Relaxed surfaces of BaPbO2 (C2/c)

Miller indices refer to the conventional cell with roughly a = 7.8 Å, b = 7.7 Å, c = 6.1 Å, beta = 125.0°. A slab's termination, or an adsorbate's site, needn't be the most stable one. Unless it was free, the lattice is the bulk crystal's, which may come from another functional.

A (001) slab (6 Ba, 12 O and 6 Pb atoms), relaxed in r2SCAN:
24
Lattice="5.5771 0 0 -0.1141 5.576 0 0 0 28.7301" pbc="T T F"
Ba 2.879 1.69 7.64
Pb 0.141 4.565 7.945
O 0.036 1.147 7.973
O 2.371 4.605 7.987
O 2.846 2.198 10.055
Pb 2.698 4.391 10.25
O 0.415 4.439 10.276
Ba 0.067 1.683 10.436
Ba 5.297 4.369 12.977
O 4.893 1.62 13.142
Pb 2.654 1.624 13.223
O 2.439 3.777 13.29
O 5.366 4.968 15.44
Pb 5.266 1.545 15.507
O 3.026 1.55 15.588
Ba 2.508 4.376 15.753
Ba 2.276 1.486 18.294
O 1.813 4.307 18.454
Pb 5.108 4.354 18.48
O 5.073 0.972 18.675
O 5.435 4.14 20.743
O 2.306 2.022 20.757
Pb 2.087 4.18 20.785
Ba 5.04 1.48 21.09

A (11-1) slab (6 Ba, 12 O and 6 Pb atoms), relaxed in r2SCAN:
24
Lattice="5.5771 0 0 -2.6017 5.9204 0 0 0 29.2203" pbc="T T F"
Pb -1.052 3.92 8.026
O 1.035 3.83 8.399
Ba 4.322 0.043 9.319
O -1.191 5.713 9.498
O 4.153 2.703 9.884
Ba 1.515 2.325 10.345
Pb -1.26 4.522 11.437
O 2.151 4.613 11.595
Pb 4.292 1.142 12.887
O 0.881 1.203 12.854
Ba 1.533 3.399 14.071
O -1.274 3.124 14.417
O 4.135 0.051 14.803
Ba -1.273 5.697 15.149
Pb 4.146 2.033 16.333
O 1.98 1.971 16.366
O -1.891 4.483 17.625
Pb 1.52 4.573 17.783
Ba 1.346 0.85 18.875
O 4.286 0.471 19.336
O 1.451 3.382 19.722
Ba 4.116 3.132 19.901
O -0.776 5.266 20.822
Pb 1.312 5.176 21.195

A (11-2) slab (8 Ba, 16 O and 8 Pb atoms), relaxed in r2SCAN:
32
Lattice="5.5771 0 0 -2.4876 9.9324 0 0 0 26.5974" pbc="T T F"
Ba 1.447 1.847 7.797
O 4.309 1.714 8.207
Pb 1.635 5.907 8.711
O 3.741 5.812 8.877
O 1.395 3.791 9.28
O 1.897 0.017 9.425
Pb 4.114 0.001 9.472
Ba 4.293 3.652 9.943
Ba -1.077 7.558 10.421
O 1.491 6.77 10.964
O 3.766 1.132 11.487
Pb 1.516 1.222 11.587
Pb 1.552 5.022 12.327
O -0.656 4.777 12.421
O -1.257 9.179 12.549
Ba 1.676 8.672 12.893
Ba 4.42 2.457 13.705
O 1.776 1.95 14.049
O 1.175 6.351 14.176
Pb -1.032 6.107 14.271
Pb -0.997 9.907 15.01
O 4.818 0.065 15.111
O -0.972 4.358 15.634
Ba 1.596 3.571 16.176
Ba 1.803 7.477 16.654
Pb 4.47 1.195 17.125
O 1.11 1.179 17.173
O -0.876 7.338 17.317
O 2.356 5.317 17.721
Pb -1.116 5.221 17.886
O 1.788 9.415 18.39
Ba -0.927 9.282 18.801

A (22-1) slab (8 Ba, 16 O and 8 Pb atoms), relaxed in r2SCAN:
32
Lattice="5.5771 0 0 0.2596 10.3092 0 0 0 27.0593" pbc="T T F"
Pb 4.496 1.762 7.862
Ba 1.609 4.281 8.146
O 1.071 2 8.169
O 4.243 3.997 8.428
O 4.217 0.943 9.892
Ba 1.559 1.279 10.48
Pb 4.281 4.148 10.635
O 2.096 3.904 10.718
Ba 4.58 8.949 10.848
Pb 1.688 6.63 10.861
O 3.867 6.412 10.995
O 1.828 9.005 11.325
O 1.387 6.422 12.992
Ba 1.529 3.827 13.37
Pb 4.264 1.227 13.517
Pb 1.572 9.082 13.542
O 4.94 9.092 13.503
O 0.897 1.217 13.556
Ba 4.308 6.482 13.69
O 4.45 3.887 14.067
O 4.009 1.304 15.734
O 1.97 3.897 16.064
Ba 1.257 1.36 16.212
Pb 4.149 3.679 16.198
O 3.741 6.406 16.341
Pb 1.556 6.161 16.424
Ba 4.277 9.03 16.579
O 1.62 9.366 17.168
O 1.594 6.312 18.632
Ba 4.227 6.028 18.913
O 4.766 8.309 18.891
Pb 1.341 8.547 19.197
